Relaxed structures from a DFT study of CH3C(CH2)CH3 adsorbed on Ru/Si-terminated CsCl-type RuSi(110)

They can include metastable forms and reference structures, such as a clean host or a free molecule. Learned potentials proposed many of the starting structures, and made any amorphous part.

A slab (C4H8Ru32Si32), relaxed in rev-vdW-DF2 with the first 32 atoms held:
76
Lattice="10.1525 0 0 -3.3842 9.5719 0 0 0 22.5" pbc="T T F"
Ru 0.846 1.196 6
Si 3.384 1.196 6
Ru 5.922 1.196 6
Si 8.46 1.196 6
Si 0 3.59 6
Ru 2.538 3.59 6
Si 5.076 3.59 6
Ru 7.614 3.59 6
Ru -0.846 5.982 6
Si 1.692 5.982 6
Ru 4.23 5.982 6
Si 6.768 5.982 6
Si -1.692 8.375 6
Ru 0.846 8.375 6
Si 3.384 8.375 6
Ru 5.922 8.375 6
Si 0 0 8.072
Ru 2.538 0 8.072
Si 5.076 0 8.072
Ru 7.614 0 8.072
Ru -0.846 2.393 8.072
Si 1.692 2.393 8.072
Ru 4.23 2.393 8.072
Si 6.768 2.393 8.072
Si -1.692 4.786 8.072
Ru 0.846 4.786 8.072
Si 3.384 4.786 8.072
Ru 5.922 4.786 8.072
Ru -2.538 7.179 8.072
Si 0 7.179 8.072
Ru 2.538 7.179 8.072
Si 5.076 7.179 8.072
Ru 0.847 1.195 10.077
Ru 5.912 1.197 10.091
Ru 2.542 3.594 10.095
Ru 7.615 3.59 10.077
Ru -0.841 5.992 10.093
Ru 4.186 6.012 10.134
Ru 0.898 8.339 10.14
Ru 5.916 8.369 10.092
Si 3.38 1.205 10.183
Si 8.461 1.199 10.166
Si -0.004 3.586 10.168
Si 5.078 3.58 10.181
Si 1.689 5.977 10.216
Si 6.779 5.981 10.18
Si -1.703 8.377 10.18
Si 3.389 8.375 10.218
Ru 7.622 0.037 12.119
Ru 4.223 2.399 12.14
Ru 9.307 2.387 12.11
Ru 0.816 4.759 12.121
Ru 5.93 4.781 12.109
Ru 7.609 7.183 12.131
Ru -0.846 9.566 12.109
Si 5.07 0.022 12.202
Si 3.393 4.772 12.215
Si -0.021 7.169 12.222
Si 5.097 7.194 12.212
Si 0.012 0.008 12.299
Si 1.683 2.367 12.278
Si 6.775 2.414 12.292
Si 8.442 4.772 12.288
Ru 2.561 7.159 12.359
C 2.241 7.837 14.525
H 0.913 5.464 14.723
C 2.801 6.571 14.747
H 1.173 7.989 14.703
H 2.864 8.717 14.709
H 4.734 5.563 14.899
H 2.361 4.445 14.979
H 4.822 7.343 15.018
C 1.913 5.428 15.185
C 4.213 6.462 15.265
H 1.778 5.5 16.28
H 4.163 6.38 16.366

A slab (C4H8Ru32Si32), relaxed in rev-vdW-DF2 with the first 32 atoms held:
76
Lattice="10.1525 0 0 -3.3842 9.5719 0 0 0 22.5" pbc="T T F"
Ru 0.846 1.196 6
Si 3.384 1.196 6
Ru 5.922 1.196 6
Si 8.46 1.196 6
Si 0 3.59 6
Ru 2.538 3.59 6
Si 5.076 3.59 6
Ru 7.614 3.59 6
Ru -0.846 5.982 6
Si 1.692 5.982 6
Ru 4.23 5.982 6
Si 6.768 5.982 6
Si -1.692 8.375 6
Ru 0.846 8.375 6
Si 3.384 8.375 6
Ru 5.922 8.375 6
Si 0 0 8.072
Ru 2.538 0 8.072
Si 5.076 0 8.072
Ru 7.614 0 8.072
Ru -0.846 2.393 8.072
Si 1.692 2.393 8.072
Ru 4.23 2.393 8.072
Si 6.768 2.393 8.072
Si -1.692 4.786 8.072
Ru 0.846 4.786 8.072
Si 3.384 4.786 8.072
Ru 5.922 4.786 8.072
Ru -2.538 7.179 8.072
Si 0 7.179 8.072
Ru 2.538 7.179 8.072
Si 5.076 7.179 8.072
Ru 0.84 1.19 10.092
Ru 5.974 1.16 10.14
Ru 2.539 3.588 10.077
Ru 7.604 3.59 10.091
Ru -0.846 5.983 10.077
Ru 4.234 5.987 10.095
Ru 0.851 8.384 10.092
Ru 5.878 8.405 10.133
Si 3.374 1.198 10.18
Si 8.465 1.196 10.218
Si 0 3.591 10.166
Si 5.072 3.598 10.183
Si 1.688 5.979 10.168
Si 6.77 5.973 10.181
Si -1.682 8.374 10.18
Si 3.381 8.37 10.217
Ru 2.533 0.004 12.131
Ru -0.838 2.43 12.119
Ru 4.231 2.387 12.11
Ru 0.847 4.779 12.11
Ru 5.916 4.792 12.14
Ru -2.53 7.173 12.109
Ru 2.507 7.152 12.121
Si 0.02 0.015 12.211
Si 6.762 2.415 12.203
Si 5.085 7.166 12.214
Si 1.671 9.562 12.221
Si 1.704 2.401 12.298
Si -1.685 4.807 12.292
Si 3.375 4.76 12.278
Si -0.018 7.165 12.288
Ru 4.254 9.551 12.358
C 7.31 0.653 14.525
H 6.241 0.797 14.7
H 7.927 1.537 14.711
H 2.614 7.842 14.716
C 4.494 8.962 14.747
H 6.434 7.965 14.901
H 9.896 0.174 15.019
H 4.068 6.833 14.978
C 3.613 7.813 15.182
C 5.907 8.862 15.265
H 3.475 7.884 16.277
H 5.856 8.78 16.367
